Relaxed structures from a DFT study of these cases:
- an O vacancy near the interface of amorphous SiO2 on amorphous InGaZnO4
- an O vacancy with added 2 H near the interface of amorphous SiO2 on amorphous InGaZnO4

They can include metastable forms and reference structures, such as a clean host or a free molecule. Learned potentials proposed many of the starting structures, and made any amorphous part.

A periodic cell (Ga20H2In20O149Si35Zn20, charge +2), relaxed in r2SCAN:
246
Lattice="11 0 0 0 11 0 0 0 26.3236" pbc="T T T"
O 6.883 4.593 0.001
Si 9.304 10.145 0.099
O 7.611 10.028 0.17
O 4.642 10.324 0.27
O 6.707 1.953 0.392
O 9.749 0.609 0.469
Zn 0.492 5.834 0.543
O 1.552 7.527 0.5
Zn 8.823 2.209 0.632
O 4.633 3.829 0.566
Ga 6.272 0.222 0.704
O 2.121 2.593 0.715
O 1.95 10.476 0.777
In 5.431 5.853 0.929
O 9.601 6.046 1.04
O 6.747 7.471 1.173
O 9.989 9.095 1.166
Ga 0.867 8.868 1.828
Zn 3.004 3.97 1.939
In 8.728 7.595 2
In 1.799 1.119 2.157
O 9.044 3.307 2.196
O 1.072 4.856 2.225
Zn 4.504 9.567 2.42
O 6.075 10.94 2.479
O 4.317 5.528 2.685
O 2.551 8.576 2.784
Ga 10.647 3.788 2.891
O 10.844 7.618 3.139
O 0.66 10.419 3.112
O 3.448 0.053 3.21
O 6.021 3.017 3.165
O 0.487 2.23 3.406
O 3.176 2.658 3.394
Zn 7.87 2.653 3.542
Zn 3.566 7.131 3.617
Ga 5.557 4.655 3.808
O 8.143 8.607 3.779
Zn 7.375 10.393 3.843
In 4.995 1.342 3.886
Zn 0.773 6.06 3.86
O 7.032 5.789 4.022
O 5.004 8.429 3.991
Ga 2.201 9.974 4.092
O 8.559 0.917 4.228
O 10.244 4.763 4.51
In 10.645 0.725 4.619
Zn 6.613 7.577 4.651
O 2.385 6.301 4.929
In 9.948 8.3 4.907
Ga 2.525 2.353 5.096
O 6.087 0.038 5.208
O 1.792 0.677 5.33
O 4.775 4.768 5.478
O 7.325 3.288 5.561
In 8.289 5.194 5.604
O 2.637 9.122 5.644
Zn 4.934 9.469 5.747
O 4.265 2.084 5.849
O 10.749 9.951 5.781
O 1.829 3.707 6.179
Zn 10.836 3.805 6.197
Ga 3.109 5.071 6.223
O 0.215 7.135 6.229
In 7.934 1.317 6.3
O 10.157 1.984 6.271
O 8.596 7.27 6.273
Ga 1.96 7.634 6.484
O 6.041 7.962 6.632
Ga 5.62 3.57 6.671
O 8.17 10.396 7.149
In 1.931 10.593 7.169
O 9.496 4.907 7.369
O 3.148 6.498 7.415
O 4.207 10.226 7.413
Ga 4.489 1.044 7.501
O 6.137 1.893 7.52
Ga 7.575 8.641 7.51
O 6.614 4.971 7.622
Zn 10.025 9.998 7.581
Ga 10.076 6.791 7.668
O 4.013 4.001 7.947
Zn 5.266 6.66 7.937
O 2.754 1.347 8.102
O 1.696 8.707 8.221
Zn 10.44 1.803 8.267
O 8.513 2.258 8.334
O 0.317 0.091 8.459
O 9.314 8.336 8.527
Ga 2.48 3.07 8.569
Ga 7.991 4.055 8.575
O 0.649 3.313 8.84
O 0.379 6.246 8.931
O 6.828 9.012 9.213
Ga 6.803 1.507 9.264
In 2.311 7.029 9.442
In 4.798 9.595 9.402
O 5.062 0.693 9.523
O 4.414 7.581 9.525
Ga 10.805 4.707 9.714
Zn 4.945 4.194 9.824
O 6.701 3.261 9.947
O 8.954 4.844 9.988
Zn 1.069 9.71 9.951
In 8.553 9.7 10.233
O 3.294 3.002 10.328
O 7.752 0.587 10.524
O 6.128 5.805 10.597
O 3.316 5.6 10.675
O 2.997 10.102 10.703
O 10.46 10.252 10.875
In 3.49 1.086 11.051
O 1.453 8 11.219
Ga 7.736 5.389 11.313
O 0.535 4.861 11.418
Ga 4.698 6.626 11.392
O 9.763 2.327 11.501
Zn 2.379 4.145 11.58
H 6.866 8.523 11.55
In 7.711 2.25 11.842
Ga 10.677 0.773 11.892
H 8.615 6.606 11.913
O 1.416 1.453 12.01
O 7.619 8.942 11.992
O 5.647 1.816 12.132
O 4.763 8.312 12.232
Zn 10.479 3.723 12.632
In 0.515 6.697 12.575
O 7.561 4.184 12.668
In 2.739 9.048 12.678
O 4.669 5.477 13.142
O 3.669 0.608 13.219
Zn 8.502 7.694 13.225
O 9.752 10.814 13.393
Si 5.204 1.099 13.519
O 2.516 4.015 13.521
O 2.368 6.743 13.5
O 10.315 8.196 13.536
O 10.22 5.409 13.672
O 6.148 10.715 13.717
Ga 5.598 8.912 13.783
O 1.251 10.008 13.769
In 1.956 1.869 14.006
Si 3.232 5.444 13.97
O 8.225 1.965 14.114
O 10.881 2.52 14.114
In 6.029 4.017 14.085
Si 10.719 9.679 14.103
Zn 7.968 0.067 14.227
O 6.937 7.811 14.429
O 5.313 2.205 14.673
O 3.997 9.036 14.702
Si 9.526 2.423 15.006
Si 9.849 5.338 15.26
O 6.443 5.333 15.515
O 3.534 5.521 15.546
O 9.175 3.9 15.581
O 8.796 6.539 15.585
Si 7.174 6.713 15.689
O 10.258 9.782 15.676
O 2.236 1.931 15.962
O 0.2 5.517 16.108
O 9.829 1.369 16.195
Si 4.022 9.582 16.253
O 5.363 10.501 16.329
O 7.901 10.706 16.416
O 2.718 10.425 16.638
Si 9.543 10.85 16.665
O 4.507 3.619 17.017
O 6.696 7.433 17.041
Si 3.701 5.008 17.073
Si 2.489 0.952 17.193
Si 6.518 0.081 17.288
O 4.247 8.38 17.284
O 6.338 1.675 17.455
Si 0.678 5.406 17.649
O 2.208 4.872 17.698
Si 4.998 2.443 17.998
O 4.614 5.98 18.001
Si 5.349 7.409 17.962
O 3.8 1.358 18.075
O 1.232 0.956 18.197
O 9.953 10.649 18.191
O 0.593 6.911 18.251
O 10.673 4.434 18.468
O 6.548 10.389 18.738
Si 10.911 0.665 19.054
O 10.041 2.005 19.29
O 5.367 3.071 19.44
O 5.855 7.956 19.406
O 2.599 7.987 19.611
Si 1.127 7.315 19.716
Si 10.376 3.508 19.767
Si 5.908 9.507 19.942
O 4.353 9.856 20.248
O 3.145 4.06 20.429
O 0.303 -0.001 20.453
O 0.159 8.373 20.462
O 1.237 5.959 20.574
O 0.696 3.421 20.692
Si 4.717 3.849 20.69
O 9.152 4.089 20.674
Si 3.333 8.752 20.842
O 5.338 5.335 20.897
Si 1.769 4.538 21.105
Si 0.62 9.683 21.318
O 6.698 9.757 21.313
O 2.194 9.534 21.677
O 4.061 7.617 21.75
O 4.932 2.987 22.035
Si 5.051 6.387 22.094
Si 8.828 3.971 22.258
O 7.524 3.061 22.51
O 6.487 6.996 22.47
O 1.939 4.719 22.695
O 10.85 9.803 22.711
Si 6.755 10.385 22.827
O 6.081 0.851 22.904
O 8.913 8.063 22.854
Si 6.104 2.451 23.003
O 10.149 3.42 23.006
O 8.564 5.428 22.966
O 8.344 10.625 23.094
Si 7.89 6.884 23.219
O 4.407 5.543 23.346
Si 9.45 9.499 23.41
Si 2.946 5.064 23.897
O 6.084 9.427 23.926
O 5.769 2.941 24.515
Si 10.564 3.45 24.575
O 2.412 6.355 24.739
O 0.734 2.358 24.807
O 2.982 3.701 24.784
O 7.639 6.919 24.836
O 9.703 9.482 25
O 2.845 9.116 25.088
O 2.997 0.948 25.17
O 10.916 4.943 25.168
O 9.135 3.196 25.344
Si 2.236 2.397 25.423
In 8.735 5.287 25.69
Si 2.776 7.601 25.714
In 6.288 8.43 25.662
Si 3.087 10.498 25.934
Si 5.935 3.272 26.084
O 4.336 7.345 26.224

A periodic cell (Ga20H2In20O149Si35Zn20, charge +4), relaxed in r2SCAN:
246
Lattice="11 0 0 0 11 0 0 0 26.3236" pbc="T T T"
O 6.862 4.576 0.02
Si 9.361 10.111 0.107
O 7.692 10.101 0.197
O 4.59 10.342 0.338
O 6.725 1.937 0.379
Zn 8.768 2.133 0.395
Zn 0.549 5.802 0.449
O 9.915 0.586 0.549
O 1.638 7.464 0.532
O 4.627 3.748 0.638
Ga 6.247 0.2 0.694
O 1.942 2.459 0.652
O 1.841 10.359 0.696
In 5.459 5.849 0.99
O 9.661 5.993 1.052
O 10.041 9.056 1.145
O 6.808 7.475 1.151
In 0.809 0.937 1.595
Ga 0.938 8.763 1.837
O 9.134 3.264 1.931
Zn 2.93 3.709 1.867
In 8.769 7.566 1.972
O 1.133 4.828 2.144
Zn 4.468 9.707 2.45
O 6.131 0.022 2.489
Ga 10.67 3.819 2.74
O 4.363 5.658 2.715
O 2.604 8.693 2.792
O 10.911 7.579 3.113
O 0.55 10.39 3.103
O 3.494 0.213 3.249
O 0.445 2.207 3.235
Zn 7.979 2.517 3.191
O 6.229 3.052 3.486
O 3.503 3.081 3.582
Zn 3.614 7.241 3.626
O 8.2 8.638 3.727
Zn 0.888 6.026 3.78
Zn 7.413 10.411 3.823
In 5.038 1.402 3.92
Ga 5.391 4.633 3.865
O 6.958 5.803 3.955
O 5.046 8.559 4.023
Ga 2.197 10.193 4.02
O 8.564 0.992 4.213
O 10.268 4.732 4.377
Zn 6.625 7.606 4.582
In 10.637 0.836 4.665
In 10.038 8.385 4.839
O 2.416 6.372 4.92
Ga 2.582 2.414 5.018
O 6.198 0.127 5.245
O 1.728 0.799 5.291
In 8.406 5.273 5.312
O 4.784 4.874 5.598
O 2.529 9.249 5.592
Zn 4.992 9.549 5.751
O 10.655 10.056 5.821
O 4.257 2.084 5.899
O 1.751 3.747 6.035
O 7.399 3.566 6.16
Zn 10.816 3.791 6.172
Ga 3.04 5.082 6.231
O 0.239 7.218 6.204
O 8.62 7.334 6.166
In 7.805 1.348 6.314
O 10.023 2.023 6.326
Ga 1.992 7.708 6.436
O 6.056 7.987 6.628
Ga 5.511 3.642 6.812
In 1.816 10.624 7.117
O 9.5 5.011 7.193
O 8.032 10.438 7.306
O 3.124 6.546 7.406
Ga 7.62 8.612 7.414
O 4.236 10.226 7.402
Ga 4.441 1.048 7.53
Ga 10.114 6.841 7.623
Zn 9.914 10.085 7.609
O 6.04 1.957 7.651
Zn 5.174 6.693 7.848
O 3.739 3.976 7.885
O 2.691 1.276 8.112
Ga 8.029 4.116 8.107
O 6.267 4.986 8.062
O 1.736 8.747 8.237
Zn 10.294 1.793 8.351
O 0.244 0.116 8.475
O 8.397 2.287 8.466
O 9.271 8.337 8.491
Ga 2.308 2.975 8.579
O 0.508 3.321 8.784
O 0.365 6.245 8.918
O 6.802 8.845 9.315
Ga 6.771 1.57 9.39
In 2.33 7.011 9.439
In 4.644 9.618 9.416
O 4.433 7.591 9.532
O 5.043 0.667 9.594
Zn 4.721 4.173 9.651
Ga 10.713 4.727 9.705
H 6.646 7.962 9.715
O 8.849 4.797 9.771
Zn 1.091 9.716 9.932
O 6.427 3.306 10.167
O 3.152 2.946 10.298
In 8.647 9.571 10.35
O 7.713 0.441 10.56
O 3.484 5.53 10.632
O 2.95 10.127 10.74
Ga 7.382 4.748 10.923
O 6.508 6.327 10.911
O 10.528 10.228 10.93
In 3.507 1.095 11.131
O 1.494 7.962 11.211
O 0.489 4.846 11.402
H 7.601 7.401 11.404
O 9.756 2.24 11.533
Ga 4.787 6.618 11.468
Zn 2.358 4.149 11.571
O 8.325 8.01 11.725
Ga 10.743 0.735 11.958
O 1.445 1.475 12.058
In 7.773 1.964 12.061
O 5.678 1.701 12.175
O 4.715 8.325 12.274
Zn 10.372 3.735 12.62
O 7.635 4.048 12.602
In 0.542 6.689 12.57
In 2.726 9.07 12.712
O 4.718 5.43 13.131
O 3.69 0.552 13.279
O 9.719 10.75 13.435
O 2.543 3.994 13.502
O 2.41 6.699 13.462
Si 5.23 1.018 13.577
O 10.096 5.488 13.621
Zn 8.704 7.598 13.559
O 10.512 8.183 13.702
O 6.209 10.633 13.728
Ga 5.551 8.861 13.833
O 1.277 10.139 13.78
In 1.958 1.866 14.05
Si 3.273 5.411 13.961
O 10.865 2.555 14.121
In 6.097 3.966 14.064
O 8.236 1.896 14.222
Si 10.78 9.716 14.181
O 6.942 7.825 14.446
Zn 7.975 10.991 14.455
O 5.382 2.154 14.695
O 3.985 9.025 14.774
Si 9.549 2.431 15.064
Si 9.838 5.358 15.247
O 6.472 5.308 15.483
O 3.58 5.511 15.531
O 9.161 3.926 15.571
O 8.781 6.579 15.559
Si 7.139 6.708 15.702
O 10.323 9.838 15.751
O 2.268 1.971 15.991
O 0.202 5.551 16.06
O 9.869 1.405 16.267
Si 4.044 9.6 16.315
O 5.41 10.498 16.364
O 7.951 10.71 16.504
O 2.747 10.463 16.67
Si 9.601 10.884 16.756
O 4.546 3.623 17.018
Si 3.719 5.002 17.067
O 6.675 7.408 17.059
Si 2.519 0.99 17.226
Si 6.539 0.084 17.359
O 4.261 8.412 17.36
O 6.372 1.679 17.507
O 2.21 4.861 17.648
Si 0.693 5.424 17.611
Si 5.03 2.466 18.026
O 4.602 5.981 18.015
Si 5.345 7.405 18.012
O 3.832 1.382 18.106
O 1.256 1.005 18.215
O 0.632 6.919 18.236
O 10.005 10.663 18.272
O 10.668 4.454 18.405
O 6.57 10.383 18.798
Si 10.96 0.711 19.104
O 10.053 2.031 19.29
O 5.885 7.939 19.447
O 5.383 3.117 19.459
O 2.627 7.975 19.633
Si 10.38 3.548 19.722
Si 1.136 7.343 19.71
Si 5.927 9.488 19.995
O 4.374 9.84 20.288
O 3.167 4.174 20.426
O 0.178 8.444 20.409
O 0.383 0.075 20.503
O 0.711 3.472 20.634
O 9.133 4.127 20.597
O 1.198 6.013 20.617
Si 4.727 3.895 20.703
Si 3.348 8.736 20.874
O 5.407 5.351 20.951
Si 1.765 4.586 21.097
Si 0.655 9.715 21.314
O 6.708 9.73 21.375
O 2.213 9.519 21.708
O 4.065 7.602 21.793
O 4.891 3.004 22.042
Si 5.064 6.387 22.146
Si 8.805 4.004 22.175
O 7.493 3.115 22.473
O 6.464 7.033 22.597
O 1.927 4.687 22.702
O 10.864 9.823 22.697
O 6.089 0.881 22.887
O 10.144 3.437 22.892
O 8.584 5.46 22.888
O 8.909 8.106 22.867
Si 6.77 10.419 22.857
Si 6.089 2.48 22.983
O 8.36 10.672 23.117
Si 7.926 6.893 23.224
O 4.401 5.512 23.37
Si 9.468 9.54 23.393
Si 2.942 5.019 23.898
O 6.108 9.524 24.023
O 5.761 2.943 24.516
Si 10.55 3.433 24.451
O 0.695 2.309 24.695
O 2.964 3.652 24.8
O 2.409 6.292 24.776
O 7.744 6.898 24.857
O 9.763 9.554 24.986
O 2.945 0.885 25.142
O 10.891 4.891 25.129
O 2.902 9.058 25.086
O 9.098 3.157 25.186
Si 2.184 2.337 25.354
In 6.347 8.372 25.635
In 8.744 5.231 25.717
Si 2.839 7.546 25.712
Si 3.064 10.451 25.927
Si 5.909 3.259 26.085
O 4.409 7.289 26.18

A periodic cell (Ga20H2In20O149Si35Zn20, charge +2), relaxed in r2SCAN:
246
Lattice="11 0 0 0 11 0 0 0 26.3236" pbc="T T T"
O 6.873 4.572 0.038
Si 9.297 10.135 0.09
O 7.604 10.006 0.165
O 4.613 10.311 0.294
O 6.68 1.937 0.401
O 9.728 0.595 0.493
Zn 0.488 5.821 0.526
O 1.546 7.512 0.504
Zn 8.801 2.194 0.65
O 4.61 3.827 0.577
Ga 6.258 0.199 0.69
O 2.097 2.571 0.705
O 1.927 10.45 0.777
In 5.419 5.841 0.94
O 9.6 6.026 1.046
O 6.736 7.46 1.189
O 9.988 9.079 1.151
Ga 0.873 8.868 1.807
Zn 2.995 3.956 1.918
In 8.728 7.585 1.982
In 1.792 1.11 2.15
O 9.039 3.314 2.196
O 1.08 4.854 2.216
Zn 4.485 9.562 2.402
O 6.07 10.93 2.474
O 4.32 5.537 2.704
O 2.562 8.576 2.778
Ga 10.641 3.806 2.885
O 10.866 7.607 3.122
O 0.65 10.412 3.109
O 3.448 0.05 3.216
O 6.017 3.032 3.161
O 0.485 2.244 3.39
O 3.173 2.642 3.361
Zn 7.866 2.689 3.552
Zn 3.563 7.133 3.63
Ga 5.561 4.665 3.821
Zn 0.805 6.054 3.845
O 8.15 8.61 3.759
Zn 7.403 10.409 3.802
In 5.003 1.345 3.87
O 7.04 5.799 4.045
O 4.994 8.447 4.011
Ga 2.194 9.973 4.081
O 8.549 0.942 4.223
O 10.244 4.792 4.506
In 10.632 0.756 4.595
Zn 6.615 7.594 4.61
O 2.388 6.31 4.95
In 9.974 8.288 4.872
Ga 2.507 2.351 5.059
O 6.144 0.058 5.205
O 1.757 0.681 5.312
O 4.782 4.79 5.491
O 7.325 3.316 5.552
In 8.293 5.21 5.636
O 2.57 9.141 5.649
Zn 4.982 9.503 5.724
O 4.248 2.079 5.806
O 10.579 9.999 5.756
O 1.808 3.714 6.111
Zn 10.831 3.826 6.196
Ga 3.101 5.045 6.236
In 7.934 1.337 6.296
O 10.125 2.01 6.256
O 0.227 7.201 6.259
O 8.613 7.314 6.276
Ga 1.984 7.639 6.508
Ga 5.642 3.607 6.682
O 6.066 8 6.655
In 1.919 10.622 7.159
O 4.21 10.253 7.346
O 9.516 4.958 7.38
O 3.154 6.487 7.421
O 8.054 10.455 7.41
Ga 4.491 1.072 7.453
O 6.134 1.923 7.483
Ga 7.64 8.612 7.454
O 6.626 5.011 7.63
Zn 9.988 10.074 7.569
Ga 10.124 6.801 7.696
O 4.001 4.008 7.921
Zn 5.236 6.639 7.875
O 2.771 1.354 8.088
Zn 10.437 1.867 8.269
O 8.511 2.33 8.332
O 1.792 8.743 8.267
O 0.302 0.143 8.395
O 9.319 8.362 8.534
Ga 2.509 3.057 8.625
Ga 7.972 4.12 8.678
O 0.678 3.35 8.833
O 0.427 6.266 8.947
Ga 6.826 1.497 9.208
In 4.647 9.619 9.348
O 6.848 8.848 9.355
O 5.108 0.651 9.471
In 2.381 7.001 9.482
O 4.466 7.611 9.46
Ga 10.816 4.729 9.741
H 6.683 7.972 9.76
O 6.666 3.247 9.916
Zn 4.973 4.28 9.851
O 8.974 4.921 10.046
Zn 1.185 9.686 9.984
In 8.729 9.774 10.192
O 3.361 3.003 10.335
O 7.791 0.59 10.47
O 6.239 5.904 10.59
O 3.457 5.598 10.698
O 3.061 10.135 10.762
O 10.604 10.334 10.816
In 3.632 1.113 11.141
O 1.534 7.985 11.219
O 9.834 2.37 11.398
O 0.609 4.888 11.414
Ga 7.889 5.724 11.492
Zn 2.433 4.15 11.586
Ga 4.827 6.571 11.554
In 7.741 2.364 11.729
Ga 10.807 0.861 11.853
H 6.936 9.308 11.876
O 1.537 1.511 12.005
O 5.684 1.71 12.105
O 7.874 9.331 12.12
O 4.861 8.302 12.315
Zn 10.498 3.747 12.605
O 7.58 4.234 12.603
In 0.524 6.715 12.595
In 2.816 8.978 12.731
Zn 8.473 7.54 12.926
O 4.728 5.47 13.193
O 3.712 0.641 13.314
O 9.995 10.88 13.309
O 10.268 8.203 13.42
O 2.566 4.017 13.523
O 2.415 6.726 13.479
Si 5.272 1.092 13.563
Zn 8.069 10.897 13.553
O 10.268 5.386 13.682
O 1.331 9.852 13.838
O 6.154 10.672 13.751
O 8.25 1.825 13.895
In 2.001 1.915 14.026
Si 3.272 5.436 13.995
Ga 5.609 8.877 13.961
O 10.891 2.487 14.051
In 6.198 4.041 14.137
Si 10.763 9.63 14.058
O 7.05 7.851 14.44
O 5.427 2.244 14.659
O 3.984 8.993 14.79
Si 9.487 2.315 14.867
Si 9.828 5.243 15.251
O 9.067 3.806 15.403
O 6.422 5.415 15.539
O 3.522 5.53 15.574
O 10.165 9.727 15.578
O 8.835 6.456 15.672
Si 7.235 6.757 15.706
O 2.288 1.967 15.973
O 9.755 1.304 16.089
O 0.179 5.308 16.121
Si 3.995 9.597 16.328
O 5.326 10.524 16.367
O 7.867 10.613 16.571
Si 9.482 10.791 16.602
O 2.685 10.443 16.691
O 4.542 3.625 17.026
O 6.698 7.484 17.044
Si 3.718 5.003 17.093
Si 2.496 0.991 17.214
Si 6.504 0.069 17.335
O 4.233 8.404 17.366
O 6.351 1.674 17.476
O 2.227 4.836 17.722
Si 0.671 5.293 17.658
Si 5.018 2.443 18.011
O 4.63 5.985 18.009
Si 5.363 7.418 17.98
O 3.808 1.373 18.099
O 10.055 10.606 18.087
O 1.232 1.077 18.198
O 0.537 6.808 18.238
O 10.691 4.313 18.493
O 6.426 10.426 18.812
Si 10.927 0.626 19.005
O 10 1.911 19.339
O 5.855 7.942 19.439
O 5.365 3.067 19.461
O 2.528 7.896 19.624
Si 1.05 7.232 19.706
Si 10.366 3.412 19.798
Si 5.83 9.491 19.982
O 4.263 9.783 20.285
O 3.127 4.061 20.444
O 0.078 8.296 20.446
O 0.364 10.91 20.367
O 1.145 5.884 20.583
O 0.684 3.334 20.735
Si 4.696 3.829 20.704
O 9.139 4.029 20.68
O 5.345 5.299 20.93
Si 3.258 8.659 20.858
Si 1.733 4.487 21.119
Si 0.565 9.612 21.28
O 6.608 9.743 21.362
O 2.112 9.403 21.715
O 4.008 7.54 21.765
O 4.889 2.962 22.052
Si 5.03 6.347 22.118
Si 8.795 3.936 22.258
O 7.487 3.033 22.52
O 6.447 6.989 22.513
O 10.756 9.824 22.642
O 1.915 4.695 22.707
O 8.877 8.045 22.87
Si 6.677 10.369 22.867
O 6.018 0.839 22.963
Si 6.064 2.439 23.021
O 10.113 3.391 23.018
O 8.531 5.402 22.953
O 8.265 10.601 23.142
Si 7.865 6.855 23.226
O 4.396 5.502 23.375
Si 9.4 9.494 23.403
Si 2.928 5.03 23.904
O 5.998 9.42 23.971
O 5.745 2.953 24.531
Si 10.538 3.419 24.579
O 0.706 2.324 24.805
O 2.961 3.665 24.788
O 2.397 6.319 24.759
O 7.633 6.885 24.851
O 9.71 9.492 24.987
O 2.834 9.09 25.089
O 2.972 0.918 25.169
O 10.895 4.912 25.172
Si 2.208 2.365 25.415
O 9.112 3.171 25.358
In 8.721 5.257 25.703
Si 2.768 7.576 25.714
In 6.281 8.395 25.666
Si 3.069 10.471 25.933
Si 5.914 3.262 26.1
O 4.327 7.325 26.231

A periodic cell (Ga20H2In20O149Si35Zn20, charge +3, net moment 1 μB), relaxed in r2SCAN:
246
Lattice="11 0 0 0 11 0 0 0 26.3236" pbc="T T T"
O 6.876 4.57 0.041
Si 9.302 10.141 0.098
O 7.608 10.009 0.176
O 4.608 10.307 0.305
O 6.681 1.937 0.406
O 9.736 0.594 0.531
Zn 0.479 5.814 0.517
O 1.546 7.501 0.507
Zn 8.804 2.197 0.631
O 4.611 3.822 0.578
Ga 6.258 0.199 0.692
O 2.077 2.564 0.704
O 1.923 10.436 0.781
In 5.42 5.844 0.927
O 9.591 6.016 1.04
O 9.993 9.072 1.149
O 6.724 7.471 1.192
Ga 0.872 8.859 1.798
Zn 3.002 3.944 1.897
In 8.72 7.584 1.962
In 1.777 1.096 2.142
O 9.071 3.285 2.207
O 1.081 4.844 2.219
Zn 4.474 9.561 2.391
O 6.064 10.935 2.481
O 4.329 5.537 2.702
O 2.556 8.565 2.785
Ga 10.664 3.785 2.896
O 10.865 7.593 3.123
O 0.642 10.406 3.117
O 3.437 0.047 3.22
O 6.038 3.025 3.189
O 3.189 2.647 3.354
O 0.527 2.246 3.458
Zn 7.877 2.656 3.534
Zn 3.57 7.127 3.624
Ga 5.562 4.664 3.815
Zn 0.816 6.051 3.829
O 8.153 8.608 3.755
Zn 7.4 10.402 3.794
In 4.997 1.341 3.861
O 7.045 5.793 4.04
O 4.995 8.452 4.012
Ga 2.19 9.961 4.083
O 8.549 0.931 4.234
O 10.261 4.76 4.535
In 10.625 0.736 4.614
Zn 6.618 7.591 4.592
In 9.975 8.278 4.865
Ga 2.481 2.333 5.027
O 2.393 6.285 4.951
O 6.157 0.069 5.224
O 1.748 0.66 5.325
O 4.786 4.781 5.491
O 7.331 3.328 5.61
In 8.341 5.205 5.582
O 2.58 9.122 5.651
Zn 4.991 9.496 5.724
O 4.232 2.058 5.791
O 10.593 9.974 5.773
O 1.803 3.668 6.154
Zn 10.817 3.773 6.226
Ga 3.101 5.016 6.23
In 7.89 1.307 6.304
O 10.078 1.973 6.296
O 0.227 7.169 6.253
O 8.62 7.296 6.272
Ga 1.986 7.61 6.492
O 6.077 7.999 6.649
Ga 5.658 3.611 6.675
In 1.912 10.584 7.155
Ga 4.481 1.057 7.414
O 9.463 4.951 7.418
O 3.168 6.467 7.419
O 4.242 10.232 7.366
O 8.061 10.444 7.444
O 6.106 1.933 7.525
Ga 7.642 8.594 7.468
Zn 9.99 10.038 7.579
O 6.54 5.018 7.721
Ga 10.126 6.792 7.694
O 3.941 3.954 7.883
Zn 5.232 6.657 7.854
O 2.769 1.292 8.092
Zn 10.366 1.808 8.299
O 1.779 8.708 8.255
O 0.299 0.115 8.417
O 8.466 2.347 8.407
Ga 2.42 3.006 8.519
O 9.32 8.332 8.546
Ga 7.969 4.162 8.668
O 0.608 3.313 8.79
O 0.453 6.237 8.933
Ga 6.798 1.544 9.267
O 6.853 8.836 9.366
In 4.685 9.619 9.366
O 5.104 0.661 9.528
In 2.415 6.981 9.465
O 4.474 7.603 9.476
Zn 4.849 4.118 9.728
Ga 10.844 4.71 9.732
H 6.745 7.957 9.832
Zn 1.149 9.668 9.943
O 6.626 3.344 9.96
O 9.004 4.932 10.084
In 8.678 9.78 10.194
O 3.246 2.958 10.267
O 7.765 0.608 10.537
O 3.646 5.529 10.644
O 3.021 10.118 10.725
O 6.566 6.48 10.765
O 10.571 10.296 10.819
In 3.566 1.096 11.093
O 1.555 7.953 11.2
O 9.84 2.375 11.405
O 0.678 4.873 11.392
Ga 7.986 5.659 11.521
Ga 4.905 6.623 11.528
Zn 2.518 4.162 11.575
Ga 10.784 0.832 11.828
In 7.758 2.394 11.768
H 6.996 8.962 11.891
O 1.503 1.492 12.011
O 5.701 1.815 12.123
O 7.924 9.131 12.122
O 4.825 8.349 12.31
Zn 10.63 3.704 12.593
O 7.56 4.285 12.649
In 0.58 6.696 12.58
In 2.803 9.025 12.702
O 3.728 0.629 13.242
O 4.768 5.49 13.175
Zn 8.568 7.602 13.291
O 9.957 10.862 13.298
Si 5.274 1.109 13.528
O 2.608 4.011 13.504
O 2.45 6.725 13.463
O 10.386 8.202 13.482
O 10.243 5.397 13.614
Zn 8.058 10.91 13.558
O 6.167 10.685 13.694
O 1.348 9.969 13.816
O 8.253 1.851 13.896
In 2.006 1.86 14.023
Si 3.308 5.439 13.978
Ga 5.559 8.919 13.95
O 10.905 2.497 14.076
Si 10.797 9.677 14.081
In 6.134 4.015 14.161
O 6.945 7.814 14.451
O 5.397 2.209 14.681
O 3.946 9.024 14.785
Si 9.489 2.34 14.874
Si 9.819 5.265 15.202
O 9.069 3.837 15.388
O 8.795 6.502 15.516
O 6.431 5.35 15.587
O 3.562 5.524 15.554
O 10.188 9.765 15.59
Si 7.178 6.725 15.723
O 2.309 1.948 15.959
O 9.739 1.332 16.096
O 0.145 5.384 16.091
Si 3.986 9.601 16.335
O 5.327 10.517 16.345
O 7.863 10.621 16.544
Si 9.474 10.819 16.616
O 2.678 10.437 16.717
O 4.524 3.617 17.027
Si 3.708 5 17.086
O 6.701 7.449 17.071
Si 2.493 0.991 17.224
Si 6.498 0.068 17.326
O 4.243 8.393 17.348
O 6.34 1.671 17.473
Si 0.652 5.331 17.636
O 2.2 4.848 17.668
Si 5.011 2.444 18.02
O 4.611 5.979 18.014
Si 5.35 7.408 18.001
O 3.802 1.372 18.11
O 10.033 10.634 18.1
O 1.213 1.097 18.183
O 0.544 6.841 18.224
O 10.666 4.349 18.461
O 6.429 10.409 18.794
Si 10.915 0.658 19.012
O 9.989 1.948 19.322
O 5.845 7.942 19.45
O 5.367 3.079 19.461
O 2.536 7.918 19.618
Si 1.055 7.26 19.698
Si 10.354 3.451 19.779
Si 5.833 9.496 19.985
O 4.269 9.799 20.282
O 3.125 4.08 20.421
O 0.083 8.327 20.43
O 0.357 10.945 20.371
O 1.147 5.908 20.569
O 0.679 3.366 20.702
Si 4.692 3.846 20.701
O 9.134 4.067 20.671
O 5.339 5.318 20.927
Si 3.26 8.679 20.86
Si 1.733 4.508 21.102
Si 0.564 9.639 21.276
O 6.617 9.752 21.359
O 2.113 9.431 21.707
O 4.004 7.558 21.769
O 4.878 2.982 22.051
Si 5.024 6.361 22.12
Si 8.791 3.956 22.248
O 7.479 3.056 22.505
O 6.443 7.001 22.517
O 10.755 9.838 22.639
O 1.917 4.698 22.693
O 6.017 0.855 22.941
O 8.873 8.062 22.879
Si 6.679 10.385 22.863
Si 6.06 2.454 23.01
O 10.108 3.399 23.003
O 8.532 5.415 22.963
O 8.265 10.619 23.144
Si 7.862 6.87 23.229
O 4.39 5.51 23.374
Si 9.401 9.512 23.404
Si 2.922 5.029 23.898
O 5.995 9.445 23.974
O 5.748 2.954 24.527
Si 10.533 3.417 24.564
O 0.697 2.318 24.795
O 2.951 3.664 24.786
O 2.388 6.314 24.758
O 7.627 6.896 24.855
O 9.716 9.518 24.989
O 2.829 9.086 25.09
O 2.965 0.914 25.176
O 10.891 4.907 25.166
O 9.105 3.167 25.341
Si 2.198 2.362 25.41
In 8.719 5.258 25.682
Si 2.764 7.569 25.71
In 6.276 8.403 25.66
Si 3.064 10.465 25.933
Si 5.916 3.261 26.096
O 4.323 7.324 26.226
